Relaxed structures from a DFT study of these cases:
- Ni on Al's site in NiAl (Pm-3m)
- Al on Ni's site paired with interstitial Ni in NiAl (Pm-3m)
- interstitial Al in NiAl (Pm-3m)
- Al on Ni's site in NiAl (Pm-3m)
- Al vacancy in NiAl (Pm-3m)
- Ni vacancy in NiAl (Pm-3m)

They can include metastable forms and reference structures, such as a clean host or a free molecule. Learned potentials proposed many of the starting structures, and made any amorphous part.

A periodic cell (Al55Ni53), relaxed in r2SCAN:
108
Lattice="8.5913 8.5913 0 8.5913 0 8.5913 8.5913 0 -8.5913" pbc="T T T"
Al 12.887 4.295 -7.161
Al 10.089 1.496 -7.095
Al 15.686 7.094 -7.096
Ni 8.592 -0.001 -5.794
Ni 5.719 -0.001 -5.72
Ni 8.592 2.872 -5.72
Ni 11.477 2.885 -5.707
Ni 11.456 5.726 -5.728
Ni 14.298 5.705 -5.707
Al 7.164 1.428 -4.291
Al 10.02 1.428 -4.291
Al 12.887 1.43 -4.297
Al 10.023 4.295 -4.297
Al 12.887 4.295 -4.296
Al 15.752 4.295 -4.297
Al 12.887 7.16 -4.297
Al 15.755 7.162 -4.291
Al 18.611 7.162 -4.291
Ni 2.873 -0.001 -2.874
Ni 5.726 -0.001 -2.867
Ni 8.592 -0.001 -2.863
Ni 11.458 -0.001 -2.867
Ni 8.592 2.865 -2.867
Ni 11.456 2.864 -2.866
Ni 14.298 2.885 -2.886
Ni 8.592 5.718 -2.874
Ni 11.477 5.706 -2.886
Ni 14.319 5.726 -2.866
Ni 17.183 5.725 -2.867
Al 15.687 1.496 -1.498
Al 10.088 7.095 -1.497
Al 4.302 1.428 -1.429
Al 7.161 1.43 -1.432
Al 10.023 1.43 -1.432
Al 12.882 1.428 -1.43
Al 7.164 4.289 -1.429
Al 10.02 4.289 -1.43
Al 12.887 4.295 -1.432
Al 15.755 4.301 -1.43
Al 18.611 4.301 -1.429
Al 12.893 7.162 -1.429
Al 15.752 7.16 -1.432
Al 18.614 7.16 -1.432
Al 21.473 7.162 -1.429
Al 0.001 0 0
Ni 2.799 0 -0.001
Ni 5.73 -0.001 -0.001
Ni 8.592 0 0
Ni 11.454 -0.001 -0.001
Ni 17.183 2.798 -0.001
Ni 2.873 2.872 -0.001
Ni 5.726 2.866 -0.001
Ni 8.592 2.861 -0.001
Ni 11.458 2.865 -0.001
Ni 14.311 2.872 -0.001
Ni 5.719 5.718 -0.001
Ni 11.464 5.718 -0.001
Ni 14.317 5.724 -0.001
Ni 17.183 5.729 -0.001
Ni 20.049 5.724 -0.001
Ni 8.592 5.792 -0.001
Ni 22.975 8.59 -0.001
Al 4.302 1.428 1.427
Al 7.161 1.431 1.43
Al 10.023 1.431 1.43
Al 12.882 1.428 1.427
Al 7.163 4.289 1.427
Al 10.02 4.289 1.427
Al 12.887 4.295 1.43
Al 15.755 4.301 1.427
Al 18.612 4.301 1.427
Al 12.893 7.162 1.427
Al 15.752 7.16 1.43
Al 18.614 7.16 1.43
Al 21.473 7.162 1.427
Al 15.686 1.496 1.496
Al 10.088 7.094 1.496
Ni 2.873 -0.001 2.872
Ni 5.726 -0.001 2.865
Ni 8.592 -0.001 2.86
Ni 11.458 -0.001 2.865
Ni 5.727 2.864 2.864
Ni 8.592 2.866 2.865
Ni 11.456 2.864 2.864
Ni 14.298 2.885 2.884
Ni 8.592 5.718 2.871
Ni 11.477 5.705 2.884
Ni 14.319 5.726 2.863
Ni 17.183 5.724 2.865
Al 7.163 1.428 4.289
Al 10.02 1.428 4.289
Al 12.888 1.43 4.295
Al 10.023 4.295 4.295
Al 12.888 4.295 4.295
Al 15.752 4.295 4.295
Al 12.887 7.16 4.295
Al 15.755 7.162 4.289
Al 18.611 7.162 4.289
Ni 5.719 -0.001 5.717
Ni 8.592 2.872 5.718
Ni 11.477 2.885 5.705
Ni 14.319 2.864 5.726
Ni 11.456 5.726 5.726
Ni 14.298 5.706 5.705
Ni 8.592 0 5.791
Al 10.088 1.496 7.094
Al 15.687 7.095 7.094
Al 12.887 4.295 7.159

A periodic cell (Al53Ni55), relaxed in r2SCAN:
108
Lattice="8.5913 8.5913 0 8.5913 0 8.5913 8.5913 0 -8.5913" pbc="T T T"
Ni 10.023 1.432 -7.16
Al 12.891 4.299 -7.16
Al 15.747 7.156 -7.16
Ni 11.461 2.87 -5.722
Ni 14.319 5.727 -5.723
Ni 17.177 8.585 -5.722
Al 10.023 1.432 -4.351
Al 7.156 1.432 -4.292
Al 12.891 1.432 -4.292
Al 10.023 4.299 -4.292
Al 12.883 4.291 -4.3
Al 15.753 4.293 -4.298
Al 12.885 7.161 -4.298
Al 15.755 7.164 -4.3
Al 18.615 7.156 -4.292
Ni 8.598 0.006 -2.869
Ni 11.449 0.006 -2.869
Ni 8.598 2.857 -2.869
Ni 11.449 2.857 -2.869
Ni 14.319 2.869 -2.864
Ni 11.46 5.727 -2.864
Ni 14.319 5.727 -2.864
Ni 17.178 5.727 -2.864
Ni 14.319 8.586 -2.864
Al 4.3 1.432 -1.436
Al 7.16 1.432 -1.432
Al 10.024 1.432 -1.436
Al 12.887 1.432 -1.432
Al 15.747 1.432 -1.436
Al 7.162 4.293 -1.43
Al 10.024 4.295 -1.432
Al 12.885 4.293 -1.43
Al 15.755 4.291 -1.428
Al 18.615 4.299 -1.436
Al 10.023 7.156 -1.436
Al 12.883 7.164 -1.428
Al 15.753 7.161 -1.43
Al 18.615 7.16 -1.432
Al 21.477 7.161 -1.43
Ni 5.723 0.006 0.006
Ni 8.592 0 0
Ni 11.455 0 0
Ni 14.324 0.006 0.006
Ni 5.723 2.857 0.006
Ni 8.592 2.863 0
Ni 11.455 2.863 0
Ni 14.324 2.857 0.006
Ni 17.177 2.87 -0.006
Ni 8.598 5.733 0.006
Ni 11.449 5.733 0.006
Ni 14.319 5.727 -0.005
Ni 17.189 5.722 0.006
Ni 20.041 5.722 0.006
Ni 11.461 8.585 -0.006
Al 4.241 1.432 1.432
Al 7.156 1.432 1.432
Al 10.024 1.432 1.432
Al 12.891 1.432 1.432
Al 15.806 1.432 1.432
Al 18.615 4.24 1.432
Al 7.16 4.295 1.432
Al 10.023 4.3 1.431
Al 12.887 4.295 1.432
Al 15.747 4.299 1.432
Al 10.023 7.214 1.432
Al 12.891 7.156 1.431
Al 15.751 7.16 1.432
Al 18.615 7.155 1.432
Al 21.478 7.159 1.432
Ni 5.723 0.006 2.857
Ni 8.592 0 2.863
Ni 11.455 0 2.863
Ni 14.324 0.006 2.857
Ni 5.723 2.857 2.857
Ni 8.592 2.863 2.863
Ni 11.455 2.863 2.863
Ni 14.324 2.857 2.857
Ni 17.177 2.87 2.87
Ni 8.598 5.733 2.857
Ni 11.449 5.733 2.857
Ni 14.319 5.727 2.869
Ni 17.189 5.722 2.857
Ni 20.04 5.722 2.857
Ni 11.461 8.585 2.869
Al 7.16 1.432 4.295
Al 10.024 1.432 4.299
Al 12.887 1.432 4.295
Al 10.024 4.295 4.295
Al 12.885 4.293 4.293
Al 15.755 4.291 4.291
Al 12.883 7.164 4.291
Al 15.753 7.161 4.293
Al 18.615 7.16 4.295
Ni 8.598 0.006 5.732
Ni 11.449 0.006 5.732
Ni 8.598 2.857 5.732
Ni 11.449 2.857 5.732
Ni 14.319 2.869 5.727
Ni 11.46 5.727 5.727
Ni 14.319 5.727 5.727
Ni 17.178 5.727 5.727
Ni 14.319 8.586 5.727
Al 10.023 1.432 7.214
Al 12.883 4.291 7.164
Al 15.755 7.164 7.163
Ni 11.461 2.87 8.585
Ni 14.319 5.727 8.586
Ni 17.177 8.585 8.585
